Relaxed point defects in Cu2Al2Se3S (C2)

Each is one defect in a periodic cell, named by the atoms that it adds and removes. Nearby atoms may have rearranged, and its site needn't be the most stable one. Unless it was free, the lattice is the bulk crystal's, which may come from another functional.

Ge in place of one S atom (Al12Cu12GeS5Se18, charge -2), relaxed in r2SCAN:
48
Lattice="3.6279 -8.2782 4.936 3.6279 8.2782 4.936 -4.9292 0 9.8682" pbc="T T T"
Se 1.272 -1.531 3.724
Se 1.225 4.076 3.669
Cu -0.598 -0.09 4.343
Se 3.549 1.28 4.925
Cu 1.882 -2.83 5.687
Cu 1.793 2.823 5.657
Se -0.016 1.299 6.222
Al 4.118 -5.732 6.825
Al 4.171 -0.106 6.773
Al 4.189 5.447 6.796
Ge 2.397 -7.202 7.401
S 2.398 -1.4 7.401
S 2.399 4.169 7.4
Al 0.674 -5.731 7.974
Al 0.624 -0.106 8.03
Al 0.607 5.444 8.006
Se -1.258 -1.454 8.638
Se 4.812 1.297 8.583
Se -1.233 4.047 8.628
Cu 2.925 -2.828 9.112
Cu 3.007 2.826 9.146
Cu -3.098 0.048 9.156
Se 1.09 -4.229 9.886
Se 1.248 1.279 9.878
Se 1.124 6.8 9.916
Cu 5.398 -0.099 10.461
Cu -0.663 -2.743 10.631
Cu -0.541 2.763 10.568
Se 3.524 -1.534 11.079
Se -2.402 1.333 11.077
Se 3.574 4.084 11.132
Al 1.722 -5.617 11.71
Al 1.715 5.402 11.742
Al 1.751 -0.1 11.779
S -0.067 -6.898 12.334
S -0.067 -1.36 12.335
S -0.064 4.112 12.333
Al -1.885 -0.098 12.891
Al -1.847 5.397 12.925
Al -1.857 -5.617 12.959
Se 2.267 1.333 13.593
Cu 0.536 -2.74 14.038
Cu 0.409 2.768 14.102
Se -1.219 -4.229 14.782
Se -1.261 6.799 14.753
Cu 2.963 0.046 15.515
Se 1.123 -1.455 16.034
Se 1.101 4.05 16.043

Ge in place of one S atom (Al12Cu12GeS5Se18), relaxed in r2SCAN:
48
Lattice="3.6279 -8.2782 4.936 3.6279 8.2782 4.936 -4.9292 0 9.8682" pbc="T T T"
Se 1.28 -1.513 3.676
Se 1.222 4.1 3.706
Cu -0.651 -0.274 4.284
Se 3.576 1.288 5.006
Cu 1.865 -2.763 5.665
Cu 1.783 2.802 5.669
Se -0.083 1.287 6.066
Al 4.243 -5.622 6.797
Al 4.207 5.378 6.793
Al 4.202 -0.108 6.861
Ge 2.406 -7.085 7.4
S 2.399 -1.391 7.403
S 2.402 4.129 7.406
Al 0.569 -5.625 8.03
Al 0.6 -0.104 7.95
Al 0.592 5.379 8.011
Se -1.249 -1.447 8.627
Se -1.258 4.018 8.625
Se 4.885 1.277 8.747
Cu 2.934 -2.773 9.135
Cu 3.03 2.807 9.142
Cu -3.052 0.075 9.166
Se 1.231 1.289 9.806
Se 1.1 -4.181 9.896
Se 1.059 6.765 9.91
Cu 5.465 -0.265 10.546
Cu -0.686 -2.716 10.641
Cu -0.524 2.765 10.562
Se 3.523 -1.521 11.126
Se -2.381 1.343 11.104
Se 3.592 4.096 11.11
Al 1.695 -5.613 11.702
Al 1.712 -0.069 11.734
Al 1.716 5.391 11.76
S -0.065 -6.908 12.341
S -0.061 -1.352 12.341
S -0.06 4.102 12.338
Al -1.832 -0.063 12.941
Al -1.833 5.394 12.917
Al -1.828 -5.616 12.983
Se 2.258 1.34 13.574
Cu 0.553 -2.725 14.041
Cu 0.405 2.769 14.116
Se -1.235 -4.185 14.794
Se -1.185 6.765 14.766
Cu 2.924 0.075 15.515
Se 1.123 -1.45 16.05
Se 1.13 4.018 16.06

Ge in place of one S atom (Al12Cu12GeS5Se18, charge +2), relaxed in r2SCAN:
48
Lattice="3.6279 -8.2782 4.936 3.6279 8.2782 4.936 -4.9292 0 9.8682" pbc="T T T"
Se 1.247 -1.473 3.69
Se 1.188 4.08 3.69
Cu -0.623 -0.241 4.385
Se 3.642 -4.233 4.966
Se 3.567 1.303 4.97
Cu 1.798 2.817 5.643
Cu 1.84 -2.769 5.666
Se -0.059 1.326 6.098
Al 4.344 -5.69 6.781
Al 4.175 -0.091 6.823
Al 4.193 5.391 6.797
Ge 2.408 -7.137 7.406
S 2.378 -1.368 7.392
S 2.391 4.136 7.391
Al 0.427 -5.723 8.03
Al 0.596 -0.076 7.973
Al 0.579 5.379 7.994
Se -1.248 -1.447 8.613
Se -1.296 4.048 8.613
Se 4.833 1.322 8.687
Cu 2.918 -2.765 9.111
Cu -3.057 0.047 9.137
Cu 2.987 2.826 9.141
Se 1.124 -4.247 9.824
Se 1.205 1.316 9.827
Se 1.066 6.797 9.88
Cu 5.375 -0.235 10.421
Cu -0.638 -2.743 10.56
Cu -0.535 2.833 10.564
Se 3.512 -1.49 11.108
Se -2.325 1.309 11.064
Se 3.59 4.052 11.116
Al 1.681 -5.621 11.712
Al 1.641 -0.09 11.717
Al 1.718 5.399 11.751
S -0.078 -6.923 12.329
S -0.086 -1.425 12.328
S -0.073 4.14 12.35
Al -1.81 -0.076 12.93
Al -1.87 5.418 12.921
Al -1.837 -5.619 12.956
Se 2.166 1.279 13.601
Cu 0.489 -2.751 14.083
Cu 0.391 2.81 14.126
Se -1.22 6.829 14.791
Cu 2.916 0.032 15.531
Se 1.092 -1.454 16.047
Se 1.147 4.057 16.049

Ge in place of one S atom (Al32Cu32GeS15Se48, charge -1, atomic moments summing to 0.6 μB), relaxed in r2SCAN:
128
Lattice="-14.6496 0 4.9304 -9.7205 -11.0376 -4.9378 9.7205 -11.0376 4.9378" pbc="T T T"
Al -9.173 -8.43 -3.057
Ge -10.948 -9.897 -2.48
S -4.848 -6.891 -2.459
Al -6.644 -11.13 -1.913
Al -12.722 -8.44 -1.864
Al -6.654 -5.624 -1.862
Se -2.433 -15.284 -1.231
Se -8.44 -12.567 -1.249
Se -14.701 -9.712 -1.218
Se -8.488 -6.96 -1.247
Cu -4.275 -13.804 -0.729
Cu -4.29 -8.277 -0.73
Cu -10.343 -11.245 -0.637
Se -6.091 -15.271 -0.01
Se -12.25 -12.557 0.028
Se -18.278 -9.77 -0.008
Se -6.097 -9.758 -0.008
Se -12.226 -6.956 0.009
Se -6.092 -4.232 0.003
Cu -7.883 -19.317 0.73
Cu -13.993 -16.577 0.74
Cu -1.791 -16.589 0.736
Cu -20.068 -13.806 0.729
Cu -14.02 -11.011 0.706
Cu -1.797 -11.036 0.731
Cu -7.903 -8.272 0.704
Cu -20.019 -8.242 0.722
Cu -14.005 -5.51 0.725
Cu -1.797 -5.513 0.734
Cu -7.898 -2.768 0.73
Cu -1.837 -0.2 0.65
Cu -7.871 -13.809 0.756
Se -9.764 -15.249 1.229
Se 2.436 -15.249 1.237
Se -15.854 -12.518 1.232
Se -3.663 -12.508 1.235
Se -9.771 -9.754 1.191
Se -21.854 -9.705 1.208
Se 2.424 -9.747 1.239
Se -15.868 -6.976 1.23
Se -3.666 -6.984 1.234
Se -9.755 -4.241 1.226
Se -3.756 -1.533 1.235
Se -3.687 -18.008 1.253
Al -11.641 -8.377 1.82
Al -5.527 -16.669 1.856
Al -11.652 -13.93 1.878
Al 0.554 -13.92 1.867
Al -17.717 -11.161 1.857
Al -5.533 -11.152 1.857
Al 0.56 -8.389 1.866
Al -17.719 -5.616 1.868
Al -5.545 -5.64 1.865
Al -11.616 -2.888 1.863
Al 0.569 -2.881 1.856
Al -5.545 -0.096 1.907
S -7.337 -17.93 2.457
S -13.435 -15.205 2.474
S -1.233 -15.202 2.468
S -19.5 -12.438 2.465
S -7.333 -12.414 2.471
S -13.425 -9.667 2.455
S -1.234 -9.667 2.47
S -7.333 -6.926 2.46
S 4.863 -6.923 2.48
S -13.403 -4.174 2.452
S -1.235 -4.144 2.469
S -7.341 -1.401 2.465
Al -9.136 -11.134 3.046
Al -15.219 -8.393 3.049
Al -15.181 -2.895 3.046
Al -9.118 -16.654 3.055
Al -15.226 -13.924 3.064
Al -3.022 -13.922 3.065
Al 3.065 -11.15 3.077
Al -3.029 -8.39 3.066
Al -9.127 -5.648 3.058
Al 3.073 -5.637 3.067
Al -3.046 -2.885 3.065
Al -9.125 -0.125 3.068
Se -10.97 -18.015 3.693
Se -4.903 -15.253 3.694
Se -10.995 -12.501 3.689
Se 1.197 -12.511 3.698
Se -4.89 -9.751 3.695
Se 7.299 -9.763 3.741
Se -17.083 -9.749 3.69
Se -10.98 -7.015 3.69
Se 1.199 -6.987 3.699
Se -4.904 -4.255 3.709
Se -17.07 -4.217 3.695
Se -10.987 -1.483 3.695
Cu -6.801 -19.28 4.207
Cu -0.66 -16.586 4.203
Cu -12.82 -16.546 4.203
Cu -6.75 -13.779 4.205
Cu 5.418 -13.813 4.174
Cu -12.85 -11.029 4.197
Cu -0.655 -11.036 4.209
Cu -6.75 -8.282 4.201
Cu 5.451 -8.27 4.235
Cu -12.83 -5.536 4.194
Cu -0.656 -5.512 4.205
Cu -6.754 -2.768 4.202
Se -14.607 -18 4.919
Se -8.558 -15.259 4.929
Se -14.653 -12.518 4.925
Se -2.461 -12.52 4.935
Se -8.557 -9.757 4.929
Se 3.633 -9.758 4.94
Se -14.655 -6.997 4.923
Se -2.46 -6.997 4.938
Se -8.558 -4.255 4.93
Se -14.598 -1.516 4.89
Cu -10.352 -13.779 5.662
Cu -4.252 -11.033 5.672
Cu -10.351 -8.282 5.67
Se -6.122 -12.501 6.173
Se -0.034 -9.746 6.174
Se -6.135 -7.015 6.178
Se -12.215 -4.247 6.155
Al -7.983 -11.136 6.815
Al -1.901 -8.396 6.812
Al -7.992 -5.649 6.803
S -9.786 -12.413 7.395
S -3.694 -9.67 7.413
Al -5.48 -8.384 8.047
Cu -3.088 -11.01 9.167

Ge in place of one S atom (Al32Cu32GeS15Se48, charge +1, atomic moments summing to 0.7 μB), relaxed in r2SCAN:
128
Lattice="-14.6496 0 4.9304 -9.7205 -11.0376 -4.9378 9.7205 -11.0376 4.9378" pbc="T T T"
Al -9.027 -8.452 -3.088
Ge -10.967 -9.871 -2.485
S -4.846 -6.889 -2.456
Al -6.581 -11.128 -1.891
Al -6.645 -5.618 -1.87
Al -12.852 -8.439 -1.816
Se -8.455 -12.532 -1.297
Se -2.434 -15.291 -1.22
Se -14.763 -9.734 -1.198
Se -2.438 -9.748 -1.235
Se -8.501 -6.978 -1.25
Se -2.421 -4.209 -1.225
Cu -4.271 -13.807 -0.718
Cu -4.284 -8.272 -0.729
Cu -10.331 -11.288 -0.581
Se 0.018 -18.031 0.032
Se -6.101 -15.262 -0.013
Se -12.273 -12.534 0.01
Se -18.276 -9.773 -0.008
Se -6.093 -9.749 0.003
Se -12.217 -6.971 -0.007
Se -6.089 -4.222 0.01
Cu -1.84 -0.235 0.595
Cu -7.891 -19.311 0.73
Cu -13.996 -16.584 0.736
Cu -1.802 -16.573 0.746
Cu -20.062 -13.806 0.728
Cu -7.889 -13.792 0.715
Cu -14.054 -11.011 0.725
Cu -1.795 -11.034 0.731
Cu -7.897 -8.267 0.71
Cu -19.989 -8.215 0.703
Cu -14.001 -5.504 0.723
Cu -1.798 -5.526 0.73
Cu -7.909 -2.771 0.722
Se -9.771 -15.243 1.218
Se 2.43 -15.248 1.236
Se -15.863 -12.533 1.233
Se -3.66 -12.503 1.232
Se -21.787 -9.74 1.188
Se -9.784 -9.731 1.172
Se 2.42 -9.745 1.234
Se -15.863 -6.963 1.237
Se -3.665 -6.986 1.234
Se -9.759 -4.248 1.221
Se -3.681 -18.025 1.258
Se -3.734 -1.491 1.276
Al -11.675 -8.37 1.843
Al 0.572 -2.93 1.84
Al -5.54 -16.663 1.868
Al -11.642 -13.924 1.894
Al 0.55 -13.907 1.869
Al -17.71 -11.157 1.863
Al -5.518 -11.149 1.867
Al 0.552 -8.394 1.867
Al -5.54 -5.653 1.867
Al -17.718 -5.608 1.867
Al -11.617 -2.884 1.854
Al -5.6 -0.088 1.894
S -7.346 -17.926 2.455
S -13.439 -15.206 2.464
S -1.236 -15.191 2.471
S -19.484 -12.455 2.469
S -7.332 -12.419 2.454
S 4.859 -12.419 2.48
S -13.44 -9.671 2.459
S -1.235 -9.673 2.47
S -7.333 -6.932 2.466
S 4.861 -6.932 2.479
S -13.404 -4.168 2.46
S -1.235 -4.162 2.471
S -7.353 -1.415 2.462
Al -9.128 -11.153 3.048
Al -15.193 -2.897 3.026
Al -9.122 -16.646 3.059
Al -15.232 -13.92 3.075
Al -3.025 -13.908 3.066
Al 3.048 -11.148 3.068
Al -15.231 -8.388 3.059
Al -3.025 -8.395 3.065
Al 3.067 -5.651 3.069
Al -9.126 -5.647 3.058
Al -3.046 -2.928 3.075
Al -9.132 -0.121 3.064
Se -10.985 -18.004 3.69
Se -4.901 -15.252 3.695
Se -10.997 -12.491 3.697
Se 1.191 -12.506 3.702
Se -4.889 -9.75 3.702
Se -10.98 -7.019 3.694
Se 1.195 -6.991 3.7
Se -4.915 -4.255 3.712
Se -10.98 -1.494 3.695
Se 7.303 -9.742 3.758
Cu -6.832 -19.249 4.227
Cu -0.66 -16.572 4.199
Cu -12.845 -16.548 4.211
Cu -6.75 -13.778 4.197
Cu 5.427 -13.796 4.215
Cu -12.856 -11.026 4.2
Cu -0.659 -11.033 4.211
Cu -6.748 -8.29 4.206
Cu 5.438 -8.265 4.234
Cu -12.832 -5.541 4.194
Cu -0.658 -5.528 4.209
Cu -6.765 -2.77 4.202
Se -8.559 -15.25 4.929
Se -14.653 -12.512 4.925
Se -2.463 -12.512 4.936
Se -8.561 -9.759 4.929
Se 3.624 -9.752 4.933
Se -14.652 -6.995 4.926
Se -2.465 -6.997 4.936
Se -8.559 -4.259 4.933
Se -14.577 -1.518 4.895
Cu -10.353 -13.779 5.668
Cu -4.249 -11.03 5.673
Cu -10.355 -8.289 5.671
Se -6.123 -12.492 6.164
Se -0.031 -9.743 6.172
Se -6.137 -7.019 6.182
Se -12.201 -4.253 6.154
Al -7.993 -11.156 6.809
Al -1.893 -8.392 6.804
Al -7.997 -5.648 6.809
S -3.684 -9.673 7.413
Al -5.454 -8.382 8.028
Cu -3.066 -11.015 9.15
